Relaxed structures from a DFT study of the etch step (*O)3TiF + H2O(g) → (*O)2TiF(OH)···*OH (H2O adding across the Ti-O back bond; Ti in place of the reacting Si atom) on α-cristobalite SiO2(101) with 4.9 single silanols per nm²

They can include metastable forms, forms that only their symmetry keeps from distorting, and reference structures, such as a clean host or a free molecule. Many lattices were held, and may come from another functional. Learned potentials proposed many of the starting structures, and made any amorphous part.

A slab (1 F, 15 H, 63 O, 31 Si and 1 Ti atoms), relaxed in r2SCAN+rVV10 with the first 40 atoms held:
111
Lattice="12.8567 0 0 -2.0524 12.6918 0 0 0 20" pbc="T T F"
H 7.08 2.814 6
H 3.353 5.987 6
H -0.375 9.16 6
H 8.755 12.333 6
H 1.73 0.184 6.474
H 10.859 3.357 6.474
H 7.132 6.53 6.474
H 3.405 9.703 6.474
O 5.86 1.102 7.332
O 2.133 4.275 7.332
O 11.262 7.448 7.332
O 7.535 10.621 7.332
Si 6.589 2.542 7.355
Si 2.862 5.715 7.355
Si -0.866 8.888 7.355
Si 8.264 12.061 7.355
Si 2.254 0.295 7.843
O 9.267 0.518 7.774
Si 11.383 3.467 7.843
O 5.539 3.691 7.774
Si 7.656 6.64 7.843
O 1.812 6.864 7.774
Si 3.929 9.813 7.843
O 10.941 10.037 7.774
O 0 2.816 7.898
O 9.129 5.989 7.898
O 5.402 9.162 7.898
O 1.675 12.335 7.898
Si 5.232 0.017 8.345
O 2.383 1.84 8.29
Si 1.505 3.19 8.345
O 11.512 5.013 8.29
Si 10.634 6.363 8.345
O 7.785 8.186 8.29
Si 6.907 9.536 8.345
O 4.058 11.358 8.29
O 7.806 2.577 8.414
O 4.078 5.75 8.414
O 0.351 8.923 8.414
O 9.481 12.096 8.414
Si 9.109 1.721 8.853
O 10.41 2.678 8.864
Si 5.378 4.891 8.854
O 6.68 5.848 8.865
Si 1.649 8.065 8.853
O 2.953 9.021 8.868
Si 10.777 11.237 8.85
O -0.773 12.188 8.866
O 5.243 0.622 9.844
O 1.543 3.856 9.813
O 10.677 7.022 9.814
O 6.898 10.158 9.838
O 5.196 4.294 10.344
O 10.538 10.665 10.341
O 8.946 1.158 10.36
O 1.442 7.497 10.351
O 0.161 2.154 11.226
O 9.148 5.403 11.192
Si 9.982 6.789 11.245
O 1.658 11.688 11.248
Si 4.485 0.421 11.252
Si 0.882 3.604 11.256
O 5.53 8.416 11.265
Si 6.252 9.864 11.287
O 3.447 1.641 11.487
O -0.175 4.78 11.582
O 8.991 8.016 11.571
O 5.186 11.021 11.687
Si 9.484 1.435 11.867
Si 5.679 4.464 11.883
Si 1.922 7.681 11.888
Si 11.044 10.849 11.867
O -0.366 10.155 12.041
O 10.94 0.788 12.107
O 7.168 3.877 12.107
O 3.391 7.06 12.098
O 9.62 3.015 12.176
O -1.618 12.409 12.245
Si 8.699 4.333 12.33
O 5.756 6.016 12.303
O 2.024 9.247 12.297
Si 1.154 10.605 12.343
Si 12.494 1.118 12.364
O 2.037 3.669 12.392
O 11.13 6.764 12.386
Si 4.938 7.405 12.398
O 7.416 9.944 12.41
O 5.552 0.485 12.473
Si 3.314 2.721 12.697
Si -0.406 5.897 12.736
O 4.646 3.628 12.81
O 0.867 6.892 12.831
Si 8.745 9.091 12.76
O 8.444 0.727 12.885
O 9.995 10.116 12.856
Ti 4.997 12.29 12.944
O -0.123 1.794 13.827
O 8.912 5.018 13.796
O 1.329 11.361 13.781
O 5.069 8.064 13.869
H 0.795 1.771 14.141
O 2.939 1.948 14.084
H 9.814 4.967 14.146
O -0.761 5.168 14.148
H 3.35 1.086 14.231
H 8.708 7.404 14.239
H 5.953 8.224 14.222
O 8.44 8.328 14.16
H -0.377 4.297 14.31
H 1.38 10.817 14.571
F 4.82 11.6 14.557

A slab (1 F, 17 H, 64 O, 31 Si and 1 Ti atoms), relaxed in r2SCAN+rVV10 with the first 40 atoms held:
114
Lattice="12.8567 0 0 -2.0524 12.6918 0 0 0 25" pbc="T T F"
H 7.08 2.814 6
H 3.353 5.987 6
H -0.375 9.16 6
H 8.755 12.333 6
H 1.73 0.184 6.474
H 10.859 3.357 6.474
H 7.132 6.53 6.474
H 3.405 9.703 6.474
O 5.86 1.102 7.332
O 2.133 4.275 7.332
O 11.262 7.448 7.332
O 7.535 10.621 7.332
Si 6.589 2.542 7.355
Si 2.862 5.715 7.355
Si -0.866 8.888 7.355
Si 8.264 12.061 7.355
Si 2.254 0.295 7.843
O 9.267 0.518 7.774
Si 11.383 3.467 7.843
O 5.539 3.691 7.774
Si 7.656 6.64 7.843
O 1.812 6.864 7.774
Si 3.929 9.813 7.843
O 10.941 10.037 7.774
O 0 2.816 7.898
O 9.129 5.989 7.898
O 5.402 9.162 7.898
O 1.675 12.335 7.898
Si 5.232 0.017 8.345
O 2.383 1.84 8.29
Si 1.505 3.19 8.345
O 11.512 5.013 8.29
Si 10.634 6.363 8.345
O 7.785 8.186 8.29
Si 6.907 9.536 8.345
O 4.058 11.358 8.29
O 7.806 2.577 8.414
O 4.078 5.75 8.414
O 0.351 8.923 8.414
O 9.481 12.096 8.414
Si 10.777 11.239 8.846
Si 9.107 1.717 8.852
O 10.408 2.676 8.865
Si 5.378 4.892 8.854
O 6.681 5.847 8.867
Si 1.65 8.066 8.853
O 2.954 9.021 8.868
O -0.772 12.19 8.866
O 5.259 0.626 9.838
O 1.562 3.866 9.809
O 10.64 7.002 9.828
O 6.91 10.163 9.832
O 8.936 1.124 10.345
O 10.545 10.666 10.335
O 5.189 4.314 10.354
O 1.444 7.505 10.355
Si 4.516 0.388 11.244
O 0.196 2.15 11.201
O 1.683 11.658 11.218
Si 0.913 3.6 11.255
O 9.175 5.391 11.293
Si 9.991 6.791 11.29
O 5.505 8.465 11.278
Si 6.26 9.904 11.284
O 3.477 1.607 11.492
O -0.143 4.768 11.6
O 9.008 8.018 11.64
O 5.218 11.087 11.661
Si 9.502 1.368 11.844
Si 5.684 4.471 11.889
Si 1.94 7.676 11.887
Si 11.073 10.854 11.85
O 10.981 0.754 12.031
O -0.345 10.136 12.012
O 7.161 3.853 12.103
O 3.412 7.055 12.082
O 9.602 2.948 12.163
O -1.558 12.414 12.222
Si 12.521 1.106 12.323
O 5.755 6.021 12.334
O 2.049 9.239 12.318
Si 1.169 10.594 12.323
O 2.071 3.641 12.391
Si 8.701 4.275 12.37
O 11.177 6.769 12.39
Si 4.955 7.424 12.4
O 7.425 9.945 12.404
O 5.575 0.42 12.465
Si 3.343 2.688 12.696
O 4.674 3.604 12.824
Si -0.375 5.891 12.75
O 0.903 6.882 12.842
Si 8.771 9.135 12.8
O 8.528 0.605 12.886
O 10.024 10.156 12.853
Ti 5.013 12.247 13.04
O -0.141 1.785 13.795
O 1.322 11.375 13.755
O 8.83 4.825 13.889
O 5.218 8.026 13.885
H 3.299 0.979 14.139
H 0.764 1.759 14.14
O 3.014 1.903 14.09
H 5.041 8.961 14.063
H 9.71 5.078 14.199
O -0.707 5.164 14.167
H -0.411 4.251 14.272
O 8.628 8.482 14.27
F 4.959 10.993 14.345
H 6.217 1.748 14.429
H 7.793 8.043 14.466
H 1.282 10.845 14.556
O 6.577 0.934 14.808
H 7.337 1.203 15.338

A slab (1 F, 17 H, 64 O, 31 Si and 1 Ti atoms), relaxed in r2SCAN+rVV10 with the first 40 atoms held:
114
Lattice="12.8567 0 0 -2.0524 12.6918 0 0 0 25" pbc="T T F"
H 7.08 2.814 6
H 3.353 5.987 6
H -0.375 9.16 6
H 8.755 12.333 6
H 1.73 0.184 6.474
H 10.859 3.357 6.474
H 7.132 6.53 6.474
H 3.405 9.703 6.474
O 5.86 1.102 7.332
O 2.133 4.275 7.332
O 11.262 7.448 7.332
O 7.535 10.621 7.332
Si 6.589 2.542 7.355
Si 2.862 5.715 7.355
Si -0.866 8.888 7.355
Si 8.264 12.061 7.355
Si 2.254 0.295 7.843
O 9.267 0.518 7.774
Si 11.383 3.467 7.843
O 5.539 3.691 7.774
Si 7.656 6.64 7.843
O 1.812 6.864 7.774
Si 3.929 9.813 7.843
O 10.941 10.037 7.774
O 0 2.816 7.898
O 9.129 5.989 7.898
O 5.402 9.162 7.898
O 1.675 12.335 7.898
Si 5.232 0.017 8.345
O 2.383 1.84 8.29
Si 1.505 3.19 8.345
O 11.512 5.013 8.29
Si 10.634 6.363 8.345
O 7.785 8.186 8.29
Si 6.907 9.536 8.345
O 4.058 11.358 8.29
O 7.806 2.577 8.414
O 4.078 5.75 8.414
O 0.351 8.923 8.414
O 9.481 12.096 8.414
Si 9.107 1.722 8.84
Si 1.645 8.064 8.849
Si 10.777 11.238 8.847
O 10.409 2.675 8.868
Si 5.377 4.893 8.857
O 6.682 5.845 8.864
O 2.954 9.015 8.868
O -0.772 12.189 8.866
O 1.559 3.863 9.807
O 10.67 7.017 9.818
O 6.934 10.141 9.846
O 5.275 0.607 9.856
O 8.94 1.131 10.342
O 1.393 7.481 10.332
O 10.528 10.673 10.336
O 5.189 4.318 10.356
O 0.191 2.135 11.19
O 9.176 5.408 11.23
O 1.754 11.609 11.232
Si 4.545 0.358 11.275
Si 0.914 3.584 11.25
Si 10.021 6.789 11.273
O 5.559 8.415 11.281
Si 6.331 9.84 11.313
O 3.495 1.567 11.525
O -0.154 4.736 11.601
O 9.045 8.013 11.637
O 5.315 11.032 11.736
Si 9.538 1.443 11.799
Si 1.933 7.631 11.848
Si 11.09 10.852 11.841
Si 5.687 4.458 11.894
O 3.41 6.998 11.943
O -0.325 10.145 11.951
O 10.973 0.778 12.082
O 9.644 3.008 12.133
O 7.181 3.862 12.07
O -1.561 12.413 12.217
Si 12.537 1.108 12.336
Si 8.705 4.319 12.333
O 2.054 9.186 12.284
Si 1.185 10.549 12.329
O 2.077 3.623 12.375
O 5.76 6.002 12.364
O 11.192 6.745 12.383
Si 4.922 7.383 12.37
O 7.481 9.888 12.445
O 5.585 0.403 12.534
Si 3.347 2.674 12.706
O 8.474 0.728 12.844
O 4.674 3.591 12.815
Si -0.366 5.861 12.752
O 0.929 6.828 12.831
Si 8.842 9.101 12.826
O 10.066 10.152 12.865
Ti 4.833 12.013 13.166
H 8.719 0.751 13.791
O -0.111 1.79 13.799
O 8.854 4.903 13.836
O 1.229 11.237 13.807
O 5.031 8.012 13.859
H 4.573 8.85 14.018
F 3.886 10.665 13.998
H 0.799 1.767 14.137
O 2.954 1.928 14.104
H 3.286 1.029 14.227
O -0.719 5.146 14.169
H 9.747 5.087 14.158
H -0.384 4.254 14.313
O 8.763 8.432 14.292
H 2.035 11.011 14.291
H 8.063 7.796 14.462
O 5.599 12.39 14.83
H 5.409 11.83 15.588

A slab (1 F, 17 H, 64 O, 31 Si and 1 Ti atoms), relaxed in r2SCAN+rVV10 with the first 40 atoms held:
114
Lattice="12.8567 0 0 -2.0524 12.6918 0 0 0 25" pbc="T T F"
H 7.08 2.814 6
H 3.353 5.987 6
H -0.375 9.16 6
H 8.755 12.333 6
H 1.73 0.184 6.474
H 10.859 3.357 6.474
H 7.132 6.53 6.474
H 3.405 9.703 6.474
O 5.86 1.102 7.332
O 2.133 4.275 7.332
O 11.262 7.448 7.332
O 7.535 10.621 7.332
Si 6.589 2.542 7.355
Si 2.862 5.715 7.355
Si -0.866 8.888 7.355
Si 8.264 12.061 7.355
Si 2.254 0.295 7.843
O 9.267 0.518 7.774
Si 11.383 3.467 7.843
O 5.539 3.691 7.774
Si 7.656 6.64 7.843
O 1.812 6.864 7.774
Si 3.929 9.813 7.843
O 10.941 10.037 7.774
O 0 2.816 7.898
O 9.129 5.989 7.898
O 5.402 9.162 7.898
O 1.675 12.335 7.898
Si 5.232 0.017 8.345
O 2.383 1.84 8.29
Si 1.505 3.19 8.345
O 11.512 5.013 8.29
Si 10.634 6.363 8.345
O 7.785 8.186 8.29
Si 6.907 9.536 8.345
O 4.058 11.358 8.29
O 7.806 2.577 8.414
O 4.078 5.75 8.414
O 0.351 8.923 8.414
O 9.481 12.096 8.414
Si 9.105 1.718 8.861
O 10.408 2.675 8.864
Si 5.378 4.89 8.853
O 6.679 5.848 8.866
Si 1.652 8.066 8.856
O 2.957 9.02 8.866
Si 10.779 11.239 8.85
O -0.773 12.191 8.867
O 5.249 0.669 9.814
O 1.531 3.842 9.818
O 10.697 7.004 9.819
O 6.877 10.168 9.84
O 5.185 4.299 10.346
O 10.549 10.67 10.345
O 8.927 1.161 10.372
O 1.467 7.51 10.364
Si 4.527 0.42 11.23
O 0.096 2.164 11.231
O 9.162 5.366 11.186
Si 9.999 6.748 11.24
O 1.742 11.664 11.193
Si 0.863 3.592 11.26
O 5.539 8.411 11.263
Si 6.247 9.866 11.292
O 3.449 1.602 11.499
O 8.993 7.974 11.54
O -0.165 4.794 11.588
O 5.201 10.995 11.793
Si 9.424 1.416 11.899
Si 5.657 4.449 11.888
Si 1.927 7.718 11.906
Si 11.063 10.869 11.867
O -0.329 10.231 12.049
O 10.884 0.766 12.136
O 7.151 3.877 12.11
O 9.591 2.994 12.216
O 3.398 7.103 12.158
Si 8.683 4.321 12.337
O 5.741 6.002 12.32
O 2.041 9.279 12.307
O -1.664 12.428 12.263
O 5.642 0.5 12.39
Si 12.434 1.13 12.375
O 2.022 3.629 12.391
O 11.126 6.754 12.398
Si 4.957 7.407 12.407
O 7.467 9.92 12.384
Si 1.195 10.658 12.351
Si 3.301 2.683 12.702
Si -0.392 5.906 12.747
Si 8.797 9.048 12.722
O 4.621 3.616 12.81
O 0.865 6.919 12.834
O 10.036 10.073 12.839
O 8.376 0.73 12.921
Ti 4.964 12.238 13.092
O -0.18 1.818 13.833
O 8.892 5.036 13.792
O 1.308 11.405 13.79
O 5.22 8.083 13.869
H 6.907 10.644 13.886
O 2.934 1.913 14.091
O 8.446 8.308 14.129
H 3.213 0.99 14.169
H 0.734 1.778 14.156
H 9.784 4.954 14.159
O -0.732 5.175 14.161
H 6.104 7.92 14.225
H 2.199 11.441 14.189
H -0.368 4.293 14.305
H 8.782 7.412 14.26
O 6.262 11.134 14.436
F 3.881 11.741 14.517
H 5.723 10.469 14.887

A slab (1 F, 17 H, 64 O, 31 Si and 1 Ti atoms), relaxed in r2SCAN+rVV10 with the first 40 atoms held:
114
Lattice="12.8567 0 0 -2.0524 12.6918 0 0 0 25" pbc="T T F"
H 7.08 2.814 6
H 3.353 5.987 6
H -0.375 9.16 6
H 8.755 12.333 6
H 1.73 0.184 6.474
H 10.859 3.357 6.474
H 7.132 6.53 6.474
H 3.405 9.703 6.474
O 5.86 1.102 7.332
O 2.133 4.275 7.332
O 11.262 7.448 7.332
O 7.535 10.621 7.332
Si 6.589 2.542 7.355
Si 2.862 5.715 7.355
Si -0.866 8.888 7.355
Si 8.264 12.061 7.355
Si 2.254 0.295 7.843
O 9.267 0.518 7.774
Si 11.383 3.467 7.843
O 5.539 3.691 7.774
Si 7.656 6.64 7.843
O 1.812 6.864 7.774
Si 3.929 9.813 7.843
O 10.941 10.037 7.774
O 0 2.816 7.898
O 9.129 5.989 7.898
O 5.402 9.162 7.898
O 1.675 12.335 7.898
Si 5.232 0.017 8.345
O 2.383 1.84 8.29
Si 1.505 3.19 8.345
O 11.512 5.013 8.29
Si 10.634 6.363 8.345
O 7.785 8.186 8.29
Si 6.907 9.536 8.345
O 4.058 11.358 8.29
O 7.806 2.577 8.414
O 4.078 5.75 8.414
O 0.351 8.923 8.414
O 9.481 12.096 8.414
Si 9.11 1.721 8.849
Si 5.379 4.892 8.849
Si 1.65 8.065 8.849
O 10.409 2.68 8.862
O 6.679 5.85 8.867
O 2.954 9.02 8.869
Si 10.776 11.238 8.853
O -0.772 12.188 8.867
O 1.541 3.846 9.816
O 10.683 7.01 9.819
O 6.874 10.18 9.834
O 5.249 0.614 9.85
O 8.947 1.143 10.343
O 5.194 4.294 10.339
O 1.451 7.471 10.339
O 10.54 10.666 10.345
O 0.166 2.12 11.22
O 9.178 5.354 11.187
Si 9.994 6.75 11.247
O 5.506 8.449 11.232
O 1.67 11.656 11.231
Si 4.5 0.388 11.26
Si 0.882 3.572 11.257
Si 6.231 9.914 11.295
O 3.468 1.615 11.507
O -0.178 4.744 11.589
O 8.985 7.962 11.575
O 5.208 11.046 11.797
Si 9.467 1.385 11.858
Si 5.687 4.454 11.873
Si 1.922 7.661 11.874
Si 11.044 10.831 11.875
O -0.359 10.154 12.043
O 10.932 0.751 12.093
O 7.171 3.868 12.102
O 3.4 7.051 12.111
O 9.609 2.964 12.192
Si 8.711 4.295 12.329
O 5.778 6.019 12.277
Si 4.953 7.397 12.329
O 2.041 9.226 12.264
Si 1.164 10.583 12.343
O -1.631 12.386 12.278
Si 12.478 1.096 12.363
O 2.04 3.641 12.388
O 11.14 6.738 12.39
O 7.423 9.912 12.396
O 5.541 0.439 12.506
Si 3.326 2.708 12.702
Si -0.397 5.868 12.738
Si 8.74 9.055 12.743
O 8.421 0.662 12.838
O 4.645 3.64 12.805
O 0.878 6.863 12.819
O 10.002 10.062 12.848
Ti 4.946 12.299 13.15
O -0.152 1.798 13.818
O 8.919 4.992 13.791
O 5.163 8.073 13.821
O 1.317 11.242 13.826
O 2.959 1.966 14.106
H 6.087 8.087 14.124
O 8.38 8.294 14.142
H 4.489 9.592 14.053
H 0.757 1.752 14.154
H 9.815 4.922 14.154
O -0.735 5.144 14.157
O 4.19 10.525 14.23
H 3.403 1.13 14.296
H -0.387 4.253 14.29
H 8.74 7.406 14.267
H 2.139 10.979 14.263
F 6.957 0.009 14.931
H 4.408 10.742 15.148

A slab (1 F, 17 H, 64 O, 31 Si and 1 Ti atoms), relaxed in r2SCAN+rVV10 with the first 40 atoms held:
114
Lattice="12.8567 0 0 -2.0524 12.6918 0 0 0 25" pbc="T T F"
H 7.08 2.814 6
H 3.353 5.987 6
H -0.375 9.16 6
H 8.755 12.333 6
H 1.73 0.184 6.474
H 10.859 3.357 6.474
H 7.132 6.53 6.474
H 3.405 9.703 6.474
O 5.86 1.102 7.332
O 2.133 4.275 7.332
O 11.262 7.448 7.332
O 7.535 10.621 7.332
Si 6.589 2.542 7.355
Si 2.862 5.715 7.355
Si -0.866 8.888 7.355
Si 8.264 12.061 7.355
Si 2.254 0.295 7.843
O 9.267 0.518 7.774
Si 11.383 3.467 7.843
O 5.539 3.691 7.774
Si 7.656 6.64 7.843
O 1.812 6.864 7.774
Si 3.929 9.813 7.843
O 10.941 10.037 7.774
O 0 2.816 7.898
O 9.129 5.989 7.898
O 5.402 9.162 7.898
O 1.675 12.335 7.898
Si 5.232 0.017 8.345
O 2.383 1.84 8.29
Si 1.505 3.19 8.345
O 11.512 5.013 8.29
Si 10.634 6.363 8.345
O 7.785 8.186 8.29
Si 6.907 9.536 8.345
O 4.058 11.358 8.29
O 7.806 2.577 8.414
O 4.078 5.75 8.414
O 0.351 8.923 8.414
O 9.481 12.096 8.414
Si 9.111 1.722 8.846
Si 10.771 11.237 8.85
O 10.408 2.684 8.86
Si 5.378 4.89 8.851
O 6.678 5.849 8.866
Si 1.653 8.067 8.851
O 2.954 9.023 8.868
O -0.773 12.182 8.868
O 1.53 3.846 9.816
O 10.684 7.019 9.815
O 6.912 10.151 9.839
O 5.256 0.599 9.862
O 8.958 1.148 10.339
O 5.183 4.288 10.337
O 10.48 10.673 10.335
O 1.479 7.496 10.357
O 0.115 2.156 11.233
O 9.124 5.412 11.179
Si 9.974 6.786 11.238
O 1.627 11.683 11.214
Si 4.499 0.396 11.275
Si 0.861 3.593 11.257
O 5.474 8.49 11.291
Si 6.256 9.92 11.294
O 3.477 1.637 11.496
O -0.176 4.789 11.58
O 8.987 8.018 11.555
O 5.27 11.124 11.692
Si 9.435 1.442 11.859
Si 5.662 4.469 11.873
Si 1.904 7.705 11.902
Si 10.983 10.855 11.859
O -0.424 10.156 11.977
O 10.885 0.789 12.146
O 9.607 3.028 12.146
O 7.15 3.894 12.109
O 3.384 7.154 12.223
O -1.672 12.41 12.248
Si 8.686 4.338 12.318
O 5.739 6.036 12.255
O 1.978 9.291 12.283
Si 1.06 10.645 12.321
Si 12.442 1.123 12.376
O 2.024 3.654 12.383
O 11.11 6.755 12.39
Si 4.962 7.432 12.411
O 7.41 9.927 12.428
O 5.493 0.395 12.561
Si 3.31 2.718 12.697
Si -0.419 5.898 12.737
O 8.326 0.794 12.817
O 4.623 3.658 12.813
O 0.842 6.915 12.828
Si 8.732 9.069 12.76
O 9.975 10.099 12.869
Ti 4.978 12.26 13.094
H 3.374 9.895 13.219
O -0.153 1.806 13.832
O 8.904 5.026 13.783
O 1.118 11.326 13.798
O 5.229 8.047 13.902
O 3.781 10.489 13.882
H 0.764 1.766 14.148
O 2.933 1.958 14.09
O 8.397 8.269 14.138
H 3.295 1.073 14.218
H 9.796 4.939 14.151
O -0.751 5.168 14.152
H 8.745 7.373 14.235
H 6.158 8.07 14.185
H -0.383 4.287 14.3
H 1.938 11.156 14.285
H 4.359 9.908 14.403
F 5.351 12.103 14.838

A slab (1 F, 17 H, 64 O, 31 Si and 1 Ti atoms), relaxed in r2SCAN+rVV10 with the first 40 atoms held:
114
Lattice="12.8567 0 0 -2.0524 12.6918 0 0 0 25" pbc="T T F"
H 7.08 2.814 6
H 3.353 5.987 6
H -0.375 9.16 6
H 8.755 12.333 6
H 1.73 0.184 6.474
H 10.859 3.357 6.474
H 7.132 6.53 6.474
H 3.405 9.703 6.474
O 5.86 1.102 7.332
O 2.133 4.275 7.332
O 11.262 7.448 7.332
O 7.535 10.621 7.332
Si 6.589 2.542 7.355
Si 2.862 5.715 7.355
Si -0.866 8.888 7.355
Si 8.264 12.061 7.355
Si 2.254 0.295 7.843
O 9.267 0.518 7.774
Si 11.383 3.467 7.843
O 5.539 3.691 7.774
Si 7.656 6.64 7.843
O 1.812 6.864 7.774
Si 3.929 9.813 7.843
O 10.941 10.037 7.774
O 0 2.816 7.898
O 9.129 5.989 7.898
O 5.402 9.162 7.898
O 1.675 12.335 7.898
Si 5.232 0.017 8.345
O 2.383 1.84 8.29
Si 1.505 3.19 8.345
O 11.512 5.013 8.29
Si 10.634 6.363 8.345
O 7.785 8.186 8.29
Si 6.907 9.536 8.345
O 4.058 11.358 8.29
O 7.806 2.577 8.414
O 4.078 5.75 8.414
O 0.351 8.923 8.414
O 9.481 12.096 8.414
Si 9.109 1.722 8.848
Si 1.647 8.064 8.849
O 10.409 2.679 8.864
Si 5.378 4.892 8.855
O 6.68 5.849 8.865
O 2.955 9.017 8.868
Si 10.778 11.237 8.853
O -0.773 12.19 8.865
O 5.249 0.621 9.845
O 1.548 3.858 9.812
O 10.676 7.02 9.815
O 6.891 10.151 9.843
O 1.422 7.475 10.335
O 10.549 10.669 10.346
O 8.948 1.15 10.352
O 5.2 4.311 10.355
O 0.172 2.149 11.218
O 9.139 5.413 11.196
Si 9.986 6.791 11.248
O 1.678 11.67 11.245
Si 4.491 0.404 11.253
Si 0.892 3.599 11.257
O 5.541 8.41 11.291
Si 6.265 9.859 11.301
O 3.456 1.625 11.494
O -0.168 4.771 11.588
O 9.003 8.023 11.578
O 5.198 11.009 11.723
Si 9.502 1.44 11.849
Si 5.681 4.46 11.896
Si 1.912 7.666 11.865
Si 11.072 10.851 11.869
O -0.338 10.163 12.036
O 10.952 0.786 12.09
O 9.633 3.02 12.147
O 7.173 3.88 12.115
O 3.382 7.026 12.053
O -1.601 12.412 12.248
Si 8.708 4.333 12.329
O 5.75 6.011 12.345
O 2.052 9.226 12.256
Si 12.505 1.117 12.359
O 2.048 3.658 12.392
O 11.133 6.756 12.387
Si 4.913 7.388 12.387
O 7.432 9.945 12.418
Si 1.186 10.593 12.367
O 5.574 0.483 12.467
Si 3.32 2.703 12.704
Si -0.403 5.89 12.739
O 4.652 3.614 12.815
O 0.871 6.884 12.828
Si 8.767 9.099 12.767
O 8.459 0.741 12.871
O 10.017 10.12 12.855
Ti 5.019 12.31 12.947
O -0.129 1.801 13.82
O 8.935 4.991 13.802
O 1.391 11.261 13.822
O 4.968 8.07 13.87
O 2.947 1.931 14.09
H 9.841 4.942 14.142
H 3.327 1.054 14.234
H 0.779 1.756 14.159
O -0.76 5.163 14.152
O 8.451 8.346 14.17
H -0.37 4.297 14.32
H 8.795 7.454 14.296
H 5.841 8.202 14.261
H 1.91 10.699 14.461
F 4.901 11.675 14.61
H 3.466 9.111 14.833
O 2.993 9.775 15.359
H 3.682 10.424 15.553

A slab (1 F, 15 H, 63 O, 31 Si and 1 Ti atoms), relaxed in r2SCAN+rVV10 with the first 40 atoms held:
111
Lattice="12.8567 0 0 -2.0524 12.6918 0 0 0 25" pbc="T T F"
H 7.08 2.814 6
H 3.353 5.987 6
H -0.375 9.16 6
H 8.755 12.333 6
H 1.73 0.184 6.474
H 10.859 3.357 6.474
H 7.132 6.53 6.474
H 3.405 9.703 6.474
O 5.86 1.102 7.332
O 2.133 4.275 7.332
O 11.262 7.448 7.332
O 7.535 10.621 7.332
Si 6.589 2.542 7.355
Si 2.862 5.715 7.355
Si -0.866 8.888 7.355
Si 8.264 12.061 7.355
Si 2.254 0.295 7.843
O 9.267 0.518 7.774
Si 11.383 3.467 7.843
O 5.539 3.691 7.774
Si 7.656 6.64 7.843
O 1.812 6.864 7.774
Si 3.929 9.813 7.843
O 10.941 10.037 7.774
O 0 2.816 7.898
O 9.129 5.989 7.898
O 5.402 9.162 7.898
O 1.675 12.335 7.898
Si 5.232 0.017 8.345
O 2.383 1.84 8.29
Si 1.505 3.19 8.345
O 11.512 5.013 8.29
Si 10.634 6.363 8.345
O 7.785 8.186 8.29
Si 6.907 9.536 8.345
O 4.058 11.358 8.29
O 7.806 2.577 8.414
O 4.078 5.75 8.414
O 0.351 8.923 8.414
O 9.481 12.096 8.414
Si 9.108 1.721 8.853
O 10.409 2.677 8.864
Si 5.379 4.891 8.854
O 6.68 5.848 8.864
Si 1.649 8.065 8.852
O 2.954 9.021 8.868
Si 10.777 11.237 8.85
O -0.773 12.188 8.866
O 5.243 0.622 9.844
O 1.545 3.857 9.812
O 10.678 7.021 9.814
O 6.898 10.157 9.839
O 5.195 4.297 10.345
O 1.439 7.494 10.349
O 10.541 10.665 10.341
O 8.944 1.158 10.361
O 0.165 2.152 11.222
O 9.15 5.399 11.189
Si 9.984 6.786 11.244
Si 4.488 0.421 11.254
Si 0.883 3.602 11.255
O 5.53 8.414 11.265
Si 6.255 9.861 11.289
O 1.663 11.687 11.252
O 3.45 1.64 11.49
O -0.174 4.777 11.582
O 8.992 8.012 11.571
O 5.19 11.017 11.692
Si 9.486 1.433 11.867
Si 5.68 4.466 11.883
Si 1.923 7.677 11.884
Si 11.048 10.849 11.866
O -0.36 10.157 12.04
O 10.942 0.786 12.101
O 7.169 3.878 12.106
O 3.391 7.051 12.089
O 9.621 3.013 12.179
O -1.615 12.409 12.245
Si 8.7 4.332 12.329
O 5.759 6.017 12.307
O 2.029 9.242 12.292
Si 1.161 10.601 12.344
Si 12.495 1.117 12.361
O 2.038 3.668 12.391
O 11.131 6.761 12.385
Si 4.935 7.404 12.397
O 7.419 9.937 12.412
O 5.559 0.487 12.472
Si 3.316 2.722 12.698
Si -0.405 5.895 12.736
O 4.647 3.632 12.81
O 0.868 6.89 12.83
Si 8.75 9.086 12.761
O 8.449 0.723 12.887
O 9.999 10.114 12.853
Ti 5 12.289 12.946
O -0.125 1.797 13.823
O 8.912 5.02 13.794
O 1.343 11.344 13.787
O 5.051 8.068 13.866
H 0.791 1.77 14.143
O 2.945 1.953 14.088
H 9.811 4.965 14.149
O -0.757 5.164 14.148
H 3.362 1.095 14.239
H 8.715 7.398 14.237
H 5.93 8.235 14.228
O 8.454 8.324 14.163
H -0.38 4.29 14.304
H 1.449 10.792 14.566
F 4.811 11.602 14.56
